Relaxed surfaces of Sc2GeSe (R-3m)

Miller indices refer to the conventional cell with roughly a = 3.9 Å, c = 19.1 Å. A slab's termination, or an adsorbate's site, needn't be the most stable one. Unless it was free, the lattice is the bulk crystal's, which may come from another functional.

A (10-14) slab (4 Ge, 8 Sc and 4 Se atoms), relaxed in r2SCAN:
16
Lattice="3.8742 0 0 0 7.8351 0 0 0 23.2663" pbc="T T F"
Se 1.937 1.994 7.436
Ge 1.937 5.874 7.365
Sc 0 4.021 7.619
Sc 0 7.782 7.642
Sc 1.937 5.96 10.157
Sc 1.937 1.872 10.273
Se 0 3.914 10.297
Ge 0 7.832 10.285
Sc 0 0.043 12.993
Ge 1.937 1.918 12.982
Se 1.937 5.837 12.969
Sc 0 3.791 13.109
Sc 1.937 1.969 15.625
Sc 1.937 5.73 15.647
Se 0 7.756 15.83
Ge 0 3.876 15.901

A (10-14) slab with O added as an adsorbate (8 Ge, 1 O, 16 Sc and 8 Se atoms), relaxed in r2SCAN with the first 16 atoms held:
33
Lattice="7.7484 0 0 0 7.8351 0 0 0 23.2663" pbc="T T F"
Ge 1.937 5.874 6.115
Ge 5.811 5.874 6.115
Se 1.937 1.994 6.186
Se 5.811 1.994 6.186
Sc 0 4.021 6.369
Sc 3.874 4.021 6.369
Sc 0 7.782 6.392
Sc 3.874 7.782 6.392
Sc 1.937 5.96 8.907
Sc 5.811 5.96 8.907
Sc 1.937 1.872 9.023
Sc 5.811 1.872 9.023
Se 0 3.914 9.047
Se 3.874 3.914 9.047
Ge 0 7.832 9.035
Ge 3.874 7.832 9.035
Sc 0 0.018 11.738
Sc 3.874 0.065 11.744
Se 1.962 5.826 11.688
Se 5.786 5.826 11.688
Ge 1.911 1.928 11.771
Ge 5.838 1.928 11.771
Sc 0 3.811 11.803
Sc 3.874 3.771 11.864
Sc 2.081 5.759 14.356
Sc 5.667 5.759 14.356
Se 0 7.505 14.434
Sc 1.801 1.981 14.458
Sc 5.947 1.981 14.458
Se 3.874 7.819 14.61
Ge 3.874 3.82 14.669
Ge 0 4.188 14.76
O 0 2.393 15.302

A (10-14) slab with O added as an adsorbate (8 Ge, 1 O, 16 Sc and 8 Se atoms), relaxed in r2SCAN with the first 16 atoms held:
33
Lattice="7.7484 0 0 0 7.8351 0 0 0 23.2663" pbc="T T F"
Ge 1.937 5.874 6.115
Ge 5.811 5.874 6.115
Se 1.937 1.994 6.186
Se 5.811 1.994 6.186
Sc 0 4.021 6.369
Sc 3.874 4.021 6.369
Sc 0 7.782 6.392
Sc 3.874 7.782 6.392
Sc 1.937 5.96 8.907
Sc 5.811 5.96 8.907
Sc 1.937 1.872 9.023
Sc 5.811 1.872 9.023
Se 0 3.914 9.047
Se 3.874 3.914 9.047
Ge 0 7.832 9.035
Ge 3.874 7.832 9.035
Sc 0.025 0.035 11.734
Sc 3.849 0.035 11.734
Ge 5.811 1.88 11.734
Se 1.937 5.816 11.731
Se 5.811 5.853 11.704
Ge 1.937 1.944 11.76
Sc 3.901 3.783 11.827
Sc 7.721 3.783 11.827
Sc 5.811 1.758 14.37
Sc 1.937 2.062 14.429
Sc 1.937 5.582 14.435
Sc 5.811 5.89 14.365
Ge 4.17 3.838 14.648
Ge 7.453 3.838 14.648
Se 0.074 7.728 14.603
Se 3.8 7.728 14.603
O 1.937 3.846 15.332
